Relaxed structures: I4/mmm Y2BiO2(101) on Fm-3m Ar(100)

3 cells of Y2BiO2(101) on 6 of Ar(100), with [1-1-1] along [011]; the film is strained by +2.7% and −2.9% in the plane and +0.2% along its normal. The learned potential PET-MAD placed the film on the substrate, for up to three pairs of terminations. DFT then relaxed up to 6 Å on each side of the interface, with the rest of the substrate held and the rest of the film rigid, and the same atoms of each slab alone.

The interface (42 Ar, 12 Bi, 24 O and 24 Y atoms), relaxed in r2SCAN+rVV10:
102
Lattice="-7.3206 0 0 -3.6603 -10.981 0 0 0 48" pbc="T T F"
Ar -7.377 -7.329 7.435
Ar -3.716 -7.329 7.435
Ar -7.377 -3.669 7.435
Ar -3.716 -3.669 7.435
Ar -3.716 -0.008 7.435
Ar -0.056 -0.008 7.435
Ar -9.18 -9.158 10.175
Ar -5.52 -9.158 10.175
Ar -5.52 -5.497 10.175
Ar -1.859 -5.497 10.175
Ar -5.52 -1.837 10.175
Ar -1.859 -1.837 10.175
Ar -7.321 -7.321 12.903
Ar -3.66 -7.321 12.903
Ar -7.321 -3.66 12.903
Ar -3.66 -3.66 12.903
Ar -3.66 0 12.903
Ar 0 0 12.903
Ar -9.151 -9.151 15.491
Ar -5.49 -9.151 15.491
Ar -5.49 -5.49 15.491
Ar -1.83 -5.49 15.491
Ar -5.49 -1.83 15.491
Ar -1.83 -1.83 15.491
Ar -7.321 -7.321 18.079
Ar -3.66 -7.321 18.079
Ar -7.321 -3.66 18.079
Ar -3.66 -3.66 18.079
Ar -3.66 0 18.079
Ar 0 0 18.079
Ar -5.358 -9.324 20.76
Ar -1.91 -2.091 20.838
Ar -5.585 -1.903 20.931
Ar -8.938 -9.041 21.098
Ar -3.534 -5.682 21.154
Ar -7.274 -5.418 21.383
Ar -3.556 -0.321 23.647
Ar -5.904 -7.748 23.83
Ar -4.783 -4.014 23.89
Ar -3.572 -10.576 24.232
Ar -2.317 -6.891 24.289
Ar -1.181 -3.221 24.298
Bi -7.432 -9.508 27.133
Bi -6.221 -5.854 27.137
Bi -4.957 -2.106 27.138
O -3.601 -8.539 27.233
O -2.374 -4.88 27.243
O -1.149 -1.242 27.246
Y -10.66 -10.665 27.43
Y -9.424 -7.006 27.451
Y -8.183 -3.359 27.471
Y -3.696 -4.464 28.95
Y -4.909 -8.138 28.959
Y -2.461 -0.821 28.965
O -4.472 -10.305 29.242
O -3.272 -6.637 29.239
O -2.036 -2.988 29.25
Bi -8.121 -9.252 30.208
Bi -6.92 -5.632 30.191
Bi -5.695 -1.955 30.215
O -4.367 -8.317 31.134
O -3.156 -4.654 31.13
O -1.925 -0.997 31.139
Y -3.973 -10.479 31.394
Y -2.757 -6.813 31.389
Y -1.535 -3.16 31.398
Y -5.866 -7.842 32.694
Y -4.646 -4.181 32.694
Y -3.426 -0.521 32.694
O -5.465 -9.989 32.993
O -4.245 -6.328 32.993
O -3.025 -2.668 32.993
Bi -9.079 -9.004 33.926
Bi -7.859 -5.344 33.926
Bi -6.639 -1.684 33.926
O -5.362 -8.011 34.851
O -4.142 -4.35 34.851
O -2.922 -0.69 34.851
Y -4.962 -10.158 35.15
Y -3.742 -6.497 35.15
Y -2.522 -2.837 35.15
Y -6.946 -7.493 36.303
Y -5.725 -3.833 36.303
Y -4.505 -0.173 36.303
O -6.552 -9.656 36.695
O -5.332 -5.995 36.695
O -4.112 -2.335 36.695
Bi -2.909 -8.673 37.911
Bi -1.689 -5.013 37.911
Bi -0.469 -1.352 37.911
O -6.442 -7.673 38.545
O -5.222 -4.012 38.545
O -4.002 -0.352 38.545
Y -6.085 -9.822 38.813
Y -4.865 -6.162 38.813
Y -3.645 -2.502 38.813
Y -9.09 -10.866 40.012
Y -7.87 -7.205 40.012
Y -6.649 -3.545 40.012
O -7.595 -9.335 40.464
O -6.375 -5.675 40.464
O -5.155 -2.014 40.464

The strained slab of I4/mmm Y2BiO2(101) alone (12 Bi, 24 O and 24 Y atoms), relaxed in r2SCAN+rVV10:
60
Lattice="-7.3206 0 0 -3.6603 -10.981 0 0 0 26.88" pbc="T T F"
Bi -7.38 -9.532 6.763
Bi -6.191 -5.934 6.768
Bi -4.94 -2.201 6.771
O -3.557 -8.615 6.91
O -2.342 -4.946 6.912
O -1.118 -1.304 6.913
Y -10.616 -10.739 7.124
Y -9.393 -7.07 7.129
Y -8.155 -3.423 7.147
Y -4.881 -8.2 8.615
Y -3.678 -4.528 8.605
Y -2.449 -0.877 8.611
O -4.461 -10.367 8.906
O -3.251 -6.696 8.904
O -2.026 -3.042 8.91
Bi -8.115 -9.322 9.835
Bi -6.904 -5.681 9.834
Bi -5.68 -2.006 9.845
O -4.356 -8.374 10.794
O -3.147 -4.709 10.788
O -1.921 -1.052 10.792
Y -3.967 -10.536 11.056
Y -2.747 -6.869 11.053
Y -1.529 -3.214 11.056
Y -5.864 -7.893 12.344
Y -4.644 -4.233 12.344
Y -3.424 -0.573 12.344
O -5.463 -10.04 12.643
O -4.243 -6.38 12.643
O -3.023 -2.72 12.643
Bi -9.077 -9.056 13.576
Bi -7.857 -5.395 13.576
Bi -6.637 -1.735 13.576
O -5.36 -8.062 14.501
O -4.14 -4.402 14.501
O -2.92 -0.742 14.501
Y -4.96 -10.209 14.8
Y -3.74 -6.549 14.8
Y -2.52 -2.889 14.8
Y -6.944 -7.545 15.953
Y -5.723 -3.885 15.953
Y -4.503 -0.224 15.953
O -6.55 -9.707 16.345
O -5.33 -6.047 16.345
O -4.11 -2.386 16.345
Bi -2.907 -8.724 17.561
Bi -1.687 -5.064 17.561
Bi -0.467 -1.404 17.561
O -6.441 -7.724 18.195
O -5.22 -4.064 18.195
O -4 -0.404 18.195
Y -6.083 -9.874 18.463
Y -4.863 -6.214 18.463
Y -3.643 -2.553 18.463
Y -9.088 -10.917 19.662
Y -7.868 -7.257 19.662
Y -6.647 -3.596 19.662
O -7.593 -9.386 20.113
O -6.373 -5.726 20.113
O -5.153 -2.066 20.113

The interface (42 Ar, 12 Bi, 24 O and 24 Y atoms), relaxed in r2SCAN+rVV10:
102
Lattice="-7.3206 0 0 -3.6603 -10.981 0 0 0 46.08" pbc="T T F"
Ar -7.377 -7.329 6.938
Ar -3.716 -7.329 6.938
Ar -7.377 -3.669 6.938
Ar -3.716 -3.669 6.938
Ar -3.716 -0.008 6.938
Ar -0.056 -0.008 6.938
Ar -9.18 -9.158 9.678
Ar -5.52 -9.158 9.678
Ar -5.52 -5.497 9.678
Ar -1.859 -5.497 9.678
Ar -5.52 -1.837 9.678
Ar -1.859 -1.837 9.678
Ar -7.321 -7.321 12.406
Ar -3.66 -7.321 12.406
Ar -7.321 -3.66 12.406
Ar -3.66 -3.66 12.406
Ar -3.66 0 12.406
Ar 0 0 12.406
Ar -9.151 -9.151 14.994
Ar -5.49 -9.151 14.994
Ar -5.49 -5.49 14.994
Ar -1.83 -5.49 14.994
Ar -5.49 -1.83 14.994
Ar -1.83 -1.83 14.994
Ar -7.321 -7.321 17.582
Ar -3.66 -7.321 17.582
Ar -7.321 -3.66 17.582
Ar -3.66 -3.66 17.582
Ar -3.66 0 17.582
Ar 0 0 17.582
Ar -9.177 -9.194 20.228
Ar -5.604 -5.522 20.263
Ar -5.342 -1.896 20.279
Ar -5.453 -9.157 20.384
Ar -1.924 -5.535 20.396
Ar -1.698 -1.831 20.432
Ar -6.709 -0.168 23.001
Ar -7.291 -4.001 23.083
Ar -3.678 -3.478 23.126
Ar -8.312 -7.643 23.184
Ar -6.675 -10.877 23.335
Ar -4.671 -7.075 23.284
O -3.417 -9.1 25.762
O -2.203 -5.443 25.757
O -0.994 -1.777 25.755
Y -9.234 -7.574 26.228
Y -8.026 -3.912 26.216
Y -6.805 -0.254 26.218
Y -4.922 -8.62 27.426
Y -3.708 -4.964 27.424
Y -2.491 -1.301 27.425
O -4.57 -10.771 27.689
O -3.344 -7.111 27.696
O -2.129 -3.451 27.691
Bi -8.072 -9.776 28.23
Bi -6.851 -6.128 28.216
Bi -5.642 -2.485 28.216
O -4.441 -8.796 29.537
O -3.223 -5.135 29.536
O -2 -1.476 29.535
Y -4.051 -10.959 29.916
Y -2.831 -7.297 29.921
Y -1.612 -3.638 29.917
Y -6.035 -8.287 31.07
Y -4.815 -4.627 31.07
Y -3.595 -0.967 31.07
O -5.634 -10.434 31.37
O -4.414 -6.774 31.37
O -3.194 -3.113 31.37
Bi -9.248 -9.45 32.303
Bi -8.028 -5.789 32.303
Bi -6.808 -2.129 32.303
O -5.531 -8.456 33.227
O -4.311 -4.796 33.227
O -3.091 -1.135 33.227
Y -5.131 -10.603 33.526
Y -3.911 -6.943 33.526
Y -2.691 -3.282 33.526
Y -7.056 -7.956 34.756
Y -5.836 -4.296 34.756
Y -4.615 -0.635 34.756
O -6.665 -10.118 35.066
O -5.445 -6.457 35.066
O -4.224 -2.797 35.066
Bi -10.239 -9.167 36.078
Bi -9.019 -5.506 36.078
Bi -7.799 -1.846 36.078
O -6.579 -8.123 36.931
O -5.358 -4.463 36.931
O -4.138 -0.802 36.931
Y -6.171 -10.285 37.246
Y -4.951 -6.624 37.246
Y -3.731 -2.964 37.246
Y -7.816 -7.729 38.654
Y -6.595 -4.069 38.654
Y -5.375 -0.408 38.654
O -7.523 -9.858 38.92
O -6.303 -6.198 38.92
O -5.083 -2.538 38.92
Bi -3.692 -8.927 39.096
Bi -2.472 -5.266 39.096
Bi -1.252 -1.606 39.096

The strained slab of I4/mmm Y2BiO2(101) alone (12 Bi, 24 O and 24 Y atoms), relaxed in r2SCAN+rVV10:
60
Lattice="-7.3206 0 0 -3.6603 -10.981 0 0 0 26.88" pbc="T T F"
O -3.403 -9.115 6.789
O -2.184 -5.458 6.789
O -0.963 -1.798 6.79
Y -9.226 -7.587 7.246
Y -8.01 -3.93 7.244
Y -6.79 -0.266 7.243
Y -4.911 -8.635 8.448
Y -3.694 -4.977 8.449
Y -2.471 -1.317 8.449
O -4.554 -10.784 8.715
O -3.329 -7.126 8.719
O -2.111 -3.466 8.717
Bi -8.065 -9.816 9.248
Bi -6.838 -6.145 9.241
Bi -5.617 -2.475 9.253
O -4.429 -8.808 10.56
O -3.209 -5.148 10.56
O -1.986 -1.488 10.56
Y -4.039 -10.97 10.943
Y -2.819 -7.31 10.946
Y -1.599 -3.65 10.944
Y -6.023 -8.299 12.094
Y -4.803 -4.638 12.094
Y -3.583 -0.978 12.094
O -5.622 -10.445 12.393
O -4.402 -6.785 12.393
O -3.182 -3.125 12.393
Bi -9.236 -9.461 13.327
Bi -8.016 -5.801 13.327
Bi -6.795 -2.14 13.327
O -5.519 -8.467 14.251
O -4.299 -4.807 14.251
O -3.079 -1.147 14.251
Y -5.119 -10.614 14.55
Y -3.899 -6.954 14.55
Y -2.679 -3.294 14.55
Y -7.044 -7.968 15.78
Y -5.824 -4.307 15.78
Y -4.604 -0.647 15.78
O -6.653 -10.129 16.09
O -5.433 -6.469 16.09
O -4.212 -2.808 16.09
Bi -10.227 -9.178 17.102
Bi -9.007 -5.518 17.102
Bi -7.787 -1.858 17.102
O -6.567 -8.134 17.955
O -5.346 -4.474 17.955
O -4.126 -0.814 17.955
Y -6.159 -10.296 18.27
Y -4.939 -6.636 18.27
Y -3.719 -2.975 18.27
Y -7.803 -7.74 19.678
Y -6.583 -4.08 19.678
Y -5.363 -0.42 19.678
O -7.511 -9.87 19.944
O -6.291 -6.21 19.944
O -5.071 -2.549 19.944
Bi -3.68 -8.938 20.12
Bi -2.46 -5.278 20.12
Bi -1.24 -1.618 20.12

The interface (42 Ar, 12 Bi, 24 O and 24 Y atoms), relaxed in r2SCAN+rVV10:
102
Lattice="-7.3206 0 0 -3.6603 -10.981 0 0 0 46.08" pbc="T T F"
Ar -7.377 -7.329 6.864
Ar -3.716 -7.329 6.864
Ar -7.377 -3.669 6.864
Ar -3.716 -3.669 6.864
Ar -3.716 -0.008 6.864
Ar -0.056 -0.008 6.864
Ar -9.18 -9.158 9.604
Ar -5.52 -9.158 9.604
Ar -5.52 -5.497 9.604
Ar -1.859 -5.497 9.604
Ar -5.52 -1.837 9.604
Ar -1.859 -1.837 9.604
Ar -7.321 -7.321 12.332
Ar -3.66 -7.321 12.332
Ar -7.321 -3.66 12.332
Ar -3.66 -3.66 12.332
Ar -3.66 0 12.332
Ar 0 0 12.332
Ar -9.151 -9.151 14.92
Ar -5.49 -9.151 14.92
Ar -5.49 -5.49 14.92
Ar -1.83 -5.49 14.92
Ar -5.49 -1.83 14.92
Ar -1.83 -1.83 14.92
Ar -7.321 -7.321 17.508
Ar -3.66 -7.321 17.508
Ar -7.321 -3.66 17.508
Ar -3.66 -3.66 17.508
Ar -3.66 0 17.508
Ar 0 0 17.508
Ar -1.917 -5.431 20.036
Ar -5.359 -9.179 20.102
Ar -1.848 -1.778 20.131
Ar -9.024 -9.171 20.21
Ar -5.591 -5.561 20.228
Ar -5.497 -1.893 20.298
Ar -7.754 -3.632 22.801
Ar -10.748 -10.76 22.913
Ar -9.515 -7.124 23.034
Ar -3.423 -0.364 23.155
Ar -5.868 -7.742 23.291
Ar -4.183 -4.058 23.273
Y -9.098 -10.857 25.896
O -7.598 -9.316 25.866
Y -7.9 -7.179 25.912
O -6.361 -5.675 25.871
Y -6.644 -3.533 25.901
O -5.131 -2.011 25.867
Bi -3.609 -8.428 27.025
Bi -1.151 -1.077 27.02
Bi -2.334 -4.665 27.051
O -7.146 -7.441 27.859
O -5.906 -3.788 27.857
O -4.7 -0.121 27.852
Y -6.764 -9.595 28
Y -5.539 -5.945 28.003
Y -4.319 -2.275 28.013
Y -9.827 -10.62 29.482
Y -8.608 -6.959 29.488
Y -7.385 -3.306 29.482
O -8.168 -9.142 29.713
O -6.937 -5.487 29.716
O -5.726 -1.819 29.714
Bi -4.527 -8.122 30.883
Bi -3.297 -4.456 30.856
Bi -2.076 -0.79 30.856
O -9.284 -10.826 31.597
O -8.063 -7.166 31.597
O -6.843 -3.505 31.597
Y -7.663 -9.313 31.896
Y -6.443 -5.652 31.896
Y -5.223 -1.992 31.896
Y -3.492 -10.377 33.152
Y -2.272 -6.717 33.152
Y -1.052 -3.057 33.152
O -9.192 -8.864 33.451
O -7.972 -5.204 33.451
O -6.752 -1.543 33.451
Bi -5.485 -7.88 34.384
Bi -4.265 -4.219 34.384
Bi -3.045 -0.559 34.384
O -10.311 -10.533 35.331
O -9.091 -6.873 35.331
O -7.871 -3.212 35.331
Y -8.634 -9.05 35.55
Y -7.414 -5.39 35.55
Y -6.194 -1.73 35.55
Y -4.354 -10.092 37.041
Y -3.134 -6.432 37.041
Y -1.913 -2.772 37.041
O -10.065 -8.591 37.206
O -8.844 -4.93 37.206
O -7.624 -1.27 37.206
Bi -6.278 -7.636 37.873
Bi -5.058 -3.976 37.873
Bi -3.838 -0.316 37.873
Y -9.292 -8.849 39.135
Y -8.072 -5.189 39.135
Y -6.852 -1.528 39.135
O -3.496 -10.371 39.186
O -2.276 -6.711 39.186
O -1.055 -3.05 39.186

The strained slab of I4/mmm Y2BiO2(101) alone (12 Bi, 24 O and 24 Y atoms), relaxed in r2SCAN+rVV10:
60
Lattice="-7.3206 0 0 -3.6603 -10.981 0 0 0 26.88" pbc="T T F"
Y -9.129 -10.839 6.818
O -7.609 -9.318 6.783
Y -7.908 -7.179 6.818
O -6.389 -5.658 6.783
Y -6.688 -3.518 6.818
O -5.169 -1.998 6.783
Bi -3.597 -8.379 7.982
Bi -2.377 -4.718 7.982
Bi -1.157 -1.058 7.982
O -7.149 -7.437 8.764
O -5.929 -3.776 8.764
O -4.709 -0.116 8.764
Y -6.77 -9.592 8.905
Y -5.55 -5.931 8.905
Y -4.33 -2.271 8.905
Y -9.821 -10.62 10.404
Y -8.601 -6.96 10.404
Y -7.381 -3.3 10.404
O -8.153 -9.142 10.622
O -6.933 -5.482 10.622
O -5.712 -1.822 10.622
Bi -4.504 -8.126 11.802
Bi -3.284 -4.466 11.802
Bi -2.064 -0.806 11.802
O -9.243 -10.827 12.498
O -8.023 -7.167 12.498
O -6.803 -3.506 12.498
Y -7.623 -9.314 12.797
Y -6.403 -5.653 12.797
Y -5.183 -1.993 12.797
Y -10.772 -10.378 14.053
Y -9.552 -6.718 14.053
Y -8.332 -3.058 14.053
O -9.151 -8.865 14.352
O -7.931 -5.204 14.352
O -6.711 -1.544 14.352
Bi -5.444 -7.88 15.285
Bi -4.224 -4.22 15.285
Bi -3.004 -0.56 15.285
O -10.27 -10.534 16.232
O -9.05 -6.874 16.232
O -7.83 -3.213 16.232
Y -8.594 -9.051 16.451
Y -7.374 -5.391 16.451
Y -6.154 -1.73 16.451
Y -4.313 -10.093 17.942
Y -3.093 -6.433 17.942
Y -1.873 -2.773 17.942
O -10.024 -8.591 18.107
O -8.804 -4.931 18.107
O -7.584 -1.271 18.107
Bi -6.238 -7.637 18.774
Bi -5.018 -3.977 18.774
Bi -3.797 -0.316 18.774
Y -9.252 -8.85 20.036
Y -8.031 -5.189 20.036
Y -6.811 -1.529 20.036
O -10.776 -10.372 20.087
O -9.556 -6.711 20.087
O -8.335 -3.051 20.087
